Relaxed structures: R-3c Al2O3(01-12) on P3221 SiO2(01-11)

3 cells of Al2O3(01-12) on 2 of SiO2(01-11), with [01-1-1] along [2-1-10]; the film is strained by −4.0% and −4.7% in the plane and +4.0% along its normal. The learned potential PET-MAD placed the film on the substrate, for up to three pairs of terminations. DFT then relaxed up to 6 Å on each side of the interface, with the rest of the substrate held and the rest of the film rigid, and the same atoms of each slab alone.

The strained slab of R-3c Al2O3(01-12) alone (60 Al and 90 O atoms), relaxed in r2SCAN+rVV10:
150
Lattice="4.874 0 0 0 13.6808 0 0 0 30.24" pbc="T T F"
O 0.445 0.017 6.812
O 2.882 3.682 6.812
O 0.445 4.577 6.812
O 2.882 8.243 6.812
O 0.445 9.137 6.812
O 2.882 12.803 6.812
Al 2.061 0.597 7.227
Al 4.498 3.102 7.227
Al 2.061 5.158 7.227
Al 4.498 7.662 7.227
Al 2.061 9.718 7.227
Al 4.498 12.222 7.227
O 3.467 1.586 7.832
O 1.03 2.113 7.832
O 3.467 6.146 7.832
O 1.03 6.673 7.832
O 3.467 10.707 7.832
O 1.03 11.234 7.832
Al 4.854 0.733 8.63
Al 2.417 2.966 8.63
Al 4.854 5.294 8.63
Al 2.417 7.526 8.63
Al 4.854 9.854 8.63
Al 2.417 12.086 8.63
O 1.69 0.013 9.039
O 4.127 3.686 9.039
O 1.69 4.573 9.039
O 4.127 8.246 9.039
O 1.69 9.134 9.039
O 4.127 12.806 9.039
O 0.044 1.408 10.369
O 2.48 2.291 10.369
O 0.044 5.968 10.369
O 2.48 6.851 10.369
O 0.044 10.529 10.369
O 2.48 11.412 10.369
Al 1.733 0.699 10.735
Al 4.17 3 10.735
Al 1.733 5.26 10.735
Al 4.17 7.56 10.735
Al 1.733 9.82 10.735
Al 4.17 12.12 10.735
O 0.682 3.866 11.511
O 3.119 4.393 11.511
O 0.682 8.427 11.511
O 3.119 8.954 11.511
O 0.682 12.987 11.511
O 3.119 13.514 11.511
Al 4.505 0.696 12.281
Al 2.068 3.003 12.279
Al 4.505 5.256 12.281
Al 2.068 7.564 12.279
Al 4.505 9.816 12.281
Al 2.068 12.124 12.279
O 1.325 1.407 12.622
O 3.761 2.293 12.62
O 1.325 5.967 12.622
O 3.761 6.853 12.62
O 1.325 10.527 12.622
O 3.761 11.413 12.62
O 4.576 0.012 13.998
O 2.141 3.688 13.997
O 4.576 4.572 13.998
O 2.141 8.248 13.997
O 4.576 9.132 13.998
O 2.141 12.808 13.997
Al 1.396 0.723 14.34
Al 3.832 2.975 14.339
Al 1.396 5.283 14.34
Al 3.832 7.536 14.339
Al 1.396 9.844 14.34
Al 3.832 12.096 14.339
O 2.782 1.585 15.115
O 0.346 2.113 15.115
O 2.782 6.146 15.115
O 0.346 6.673 15.115
O 2.782 10.706 15.115
O 0.346 11.233 15.115
Al 4.169 0.723 15.891
Al 1.733 2.976 15.892
Al 4.169 5.283 15.891
Al 1.733 7.536 15.892
Al 4.169 9.844 15.891
Al 1.733 12.096 15.892
O 0.988 0.012 16.232
O 3.426 3.687 16.234
O 0.988 4.573 16.232
O 3.426 8.247 16.234
O 0.988 9.133 16.232
O 3.426 12.807 16.234
O 4.242 1.407 17.609
O 1.803 2.292 17.61
O 4.242 5.968 17.609
O 1.803 6.852 17.61
O 4.242 10.528 17.609
O 1.803 11.412 17.61
Al 1.059 0.695 17.951
Al 3.497 3.003 17.952
Al 1.059 5.255 17.951
Al 3.497 7.564 17.952
Al 1.059 9.816 17.951
Al 3.497 12.124 17.952
O 0.009 3.866 18.727
O 2.447 4.393 18.727
O 0.009 8.426 18.727
O 2.447 8.953 18.727
O 0.009 12.986 18.727
O 2.447 13.513 18.727
Al 3.834 0.698 19.503
Al 1.396 3.001 19.502
Al 3.834 5.258 19.503
Al 1.396 7.561 19.502
Al 3.834 9.819 19.503
Al 1.396 12.121 19.502
O 0.65 1.408 19.862
O 3.086 2.29 19.861
O 0.65 5.968 19.862
O 3.086 6.851 19.861
O 0.65 10.528 19.862
O 3.086 11.411 19.861
O 3.879 0.011 21.194
O 1.442 3.685 21.195
O 3.879 4.572 21.194
O 1.442 8.245 21.195
O 3.879 9.132 21.194
O 1.442 12.806 21.195
Al 0.716 0.735 21.602
Al 3.152 2.962 21.602
Al 0.716 5.296 21.602
Al 3.152 7.522 21.602
Al 0.716 9.856 21.602
Al 3.152 12.083 21.602
O 2.101 1.584 22.407
O 4.538 2.111 22.406
O 2.101 6.144 22.407
O 4.538 6.672 22.406
O 2.101 10.704 22.407
O 4.538 11.232 22.406
Al 3.505 0.592 23.005
Al 1.069 3.103 23.005
Al 3.505 5.152 23.005
Al 1.069 7.664 23.005
Al 3.505 9.713 23.005
Al 1.069 12.224 23.005
O 0.244 0.015 23.428
O 2.681 3.681 23.428
O 0.244 4.575 23.428
O 2.681 8.241 23.428
O 0.244 9.135 23.428
O 2.681 12.801 23.428
